Relaxed structures: P4/nmm LaSF(001) on R-3m RbLaSe2(10-14)

5 cells of LaSF(001) on 2 of RbLaSe2(10-14), with [2-10] along [1-210]; the film is strained by +4.2% and −1.6% in the plane and −1.3% along its normal. The learned potential PET-MAD placed the film on the substrate, for up to three pairs of terminations. DFT then relaxed up to 6 Å on each side of the interface, with the rest of the substrate held and the rest of the film rigid, and the same atoms of each slab alone.

The interface (30 F, 42 La, 12 Rb, 30 S and 24 Se atoms), relaxed in r2SCAN+rVV10:
138
Lattice="8.8856 0 0 0 9.4079 0 0 0 51.2" pbc="T T F"
Se 0 1.649 6.659
Se 4.443 1.649 6.659
Rb 2.224 8.343 6.738
Rb 6.667 8.343 6.738
La 2.22 3.541 7.039
La 6.662 3.541 7.039
Se 4.439 5.635 7.046
Se 8.882 5.635 7.046
Se 2.219 3.689 9.943
Se 6.662 3.689 9.943
Rb 4.442 1.017 10.044
Rb 8.884 1.017 10.044
La 4.44 5.773 10.035
La 8.883 5.773 10.035
Se 2.215 7.802 10.232
Se 6.657 7.802 10.232
Se 0 5.765 13.074
Se 4.443 5.765 13.074
Rb 2.221 3.114 13.269
Rb 6.664 3.114 13.269
La 2.221 7.818 13.269
La 6.664 7.818 13.269
Se 0 0.463 13.464
Se 4.443 0.463 13.464
Se 2.221 7.863 16.3
Se 6.664 7.863 16.3
La 0 0.508 16.494
La 4.443 0.508 16.494
Rb 0 5.212 16.494
Rb 4.443 5.212 16.494
Se 2.221 2.561 16.689
Se 6.664 2.561 16.689
Se 0.016 0.517 19.526
Se 4.439 0.533 19.546
La 2.216 2.587 19.709
La 6.685 2.563 19.728
Rb 2.236 7.275 19.655
Se 8.864 4.654 19.849
Rb 6.652 7.311 19.795
Se 4.478 4.62 19.897
Se 6.775 2.626 22.74
Se 2.19 2.707 22.708
La 0.011 4.785 22.844
La 4.428 4.62 22.859
Se 2.201 6.676 22.947
Rb 0.008 0.021 22.965
Rb 4.42 9.361 23.032
Se 6.532 6.628 23.433
S 5.075 3.562 25.803
S 8.85 5.169 25.858
S 6.985 9.238 25.921
S 1.642 1.431 25.993
S 3.489 7.35 26.098
La 6.149 6.338 26.502
La 7.859 2.506 26.738
La 0.8 8.192 26.844
La 2.558 4.394 26.853
La 4.316 0.627 26.956
F 7.887 7.183 28.245
F 6.094 1.674 28.332
F 0.765 3.428 28.344
F 6.994 4.383 28.312
F 4.333 5.331 28.35
F 8.744 0.627 28.413
F 3.439 2.537 28.383
F 1.629 6.261 28.366
F 5.277 8.22 28.428
F 2.524 9.107 28.442
La 5.229 3.502 29.93
La 8.744 5.333 29.911
La 3.459 7.206 29.907
La 7.001 9.102 29.943
La 1.645 1.585 29.955
S 4.326 0.639 30.734
S 7.88 2.521 30.734
S 2.549 4.403 30.734
S 6.103 6.284 30.734
S 0.771 8.166 30.734
S 1.66 1.58 32.834
S 5.214 3.462 32.834
S 8.769 5.343 32.834
S 3.437 7.225 32.834
S 6.991 9.107 32.834
La 4.324 0.639 33.637
La 7.879 2.521 33.637
La 2.547 4.403 33.637
La 6.102 6.284 33.637
La 0.77 8.166 33.637
F 8.767 0.639 35.218
F 6.102 1.58 35.196
F 3.436 2.521 35.218
F 0.77 3.462 35.196
F 6.99 4.403 35.218
F 4.324 5.343 35.196
F 1.659 6.284 35.218
F 7.879 7.225 35.196
F 5.213 8.166 35.218
F 2.547 9.106 35.196
La 1.66 1.581 36.776
La 5.214 3.463 36.776
La 8.768 5.345 36.776
La 3.437 7.226 36.776
La 6.991 9.108 36.776
S 4.326 0.639 37.578
S 7.88 2.521 37.578
S 2.549 4.403 37.578
S 6.103 6.284 37.578
S 0.771 8.166 37.578
S 1.66 1.58 39.678
S 5.214 3.462 39.678
S 8.769 5.343 39.678
S 3.437 7.225 39.678
S 6.991 9.107 39.678
La 4.327 0.636 40.479
La 7.881 2.518 40.479
La 2.55 4.399 40.479
La 6.104 6.281 40.479
La 0.773 8.163 40.479
F 6.109 1.574 42.049
F 0.778 3.456 42.049
F 4.332 5.338 42.049
F 7.887 7.219 42.049
F 2.555 9.101 42.049
F 8.769 0.633 42.081
F 3.438 2.515 42.081
F 6.992 4.396 42.081
F 1.661 6.278 42.081
F 5.215 8.16 42.081
La 1.664 1.574 43.653
La 5.219 3.456 43.653
La 8.773 5.338 43.653
La 3.442 7.219 43.653
La 6.996 9.101 43.653
S 4.332 0.638 44.532
S 7.886 2.519 44.532
S 2.554 4.401 44.532
S 6.109 6.282 44.532
S 0.777 8.164 44.532

The strained slab of P4/nmm LaSF(001) alone (30 F, 30 La and 30 S atoms), relaxed in r2SCAN+rVV10:
90
Lattice="8.8856 0 0 0 9.4079 0 0 0 32" pbc="T T F"
S 1.67 1.558 6.705
S 5.224 3.439 6.705
S 8.778 5.321 6.705
S 3.447 7.202 6.705
S 7.001 9.084 6.705
La 4.335 0.616 7.582
La 7.889 2.498 7.582
La 2.558 4.38 7.582
La 6.112 6.261 7.582
La 0.78 8.143 7.582
F 6.112 1.557 9.134
F 0.781 3.438 9.134
F 4.335 5.32 9.134
F 7.89 7.201 9.134
F 2.558 9.083 9.134
F 8.777 0.616 9.172
F 3.446 2.497 9.172
F 7 4.379 9.172
F 1.669 6.261 9.172
F 5.223 8.142 9.172
La 1.669 1.557 10.718
La 5.223 3.438 10.718
La 8.777 5.32 10.718
La 3.446 7.202 10.718
La 7 9.083 10.718
S 4.334 0.616 11.527
S 7.889 2.498 11.527
S 2.557 4.379 11.527
S 6.112 6.261 11.527
S 0.78 8.143 11.527
S 1.669 1.557 13.627
S 5.223 3.438 13.627
S 8.777 5.32 13.627
S 3.446 7.202 13.627
S 7 9.083 13.627
La 4.333 0.616 14.429
La 7.888 2.498 14.429
La 2.556 4.379 14.429
La 6.11 6.261 14.429
La 0.779 8.142 14.429
F 8.776 0.616 16.01
F 6.11 1.556 15.988
F 3.445 2.498 16.01
F 0.779 3.438 15.988
F 6.999 4.379 16.01
F 4.333 5.32 15.988
F 1.667 6.261 16.01
F 7.888 7.201 15.988
F 5.222 8.142 16.01
F 2.556 9.083 15.988
La 1.668 1.558 17.568
La 5.223 3.44 17.568
La 8.777 5.321 17.568
La 3.445 7.203 17.568
La 7 9.085 17.568
S 4.334 0.616 18.371
S 7.889 2.498 18.371
S 2.557 4.379 18.371
S 6.112 6.261 18.371
S 0.78 8.143 18.371
S 1.669 1.557 20.471
S 5.223 3.438 20.471
S 8.777 5.32 20.471
S 3.446 7.202 20.471
S 7 9.083 20.471
La 4.336 0.613 21.272
La 7.89 2.494 21.272
La 2.558 4.376 21.272
La 6.113 6.258 21.272
La 0.781 8.139 21.272
F 6.118 1.551 22.841
F 0.787 3.433 22.841
F 4.341 5.314 22.841
F 7.895 7.196 22.841
F 2.564 9.077 22.841
F 8.778 0.61 22.873
F 3.446 2.491 22.873
F 7.001 4.373 22.873
F 1.669 6.255 22.873
F 5.224 8.136 22.873
La 1.673 1.551 24.445
La 5.227 3.433 24.445
La 8.781 5.314 24.445
La 3.45 7.196 24.445
La 7.004 9.077 24.445
S 4.34 0.614 25.325
S 7.895 2.496 25.325
S 2.563 4.377 25.325
S 6.117 6.259 25.325
S 0.786 8.14 25.325
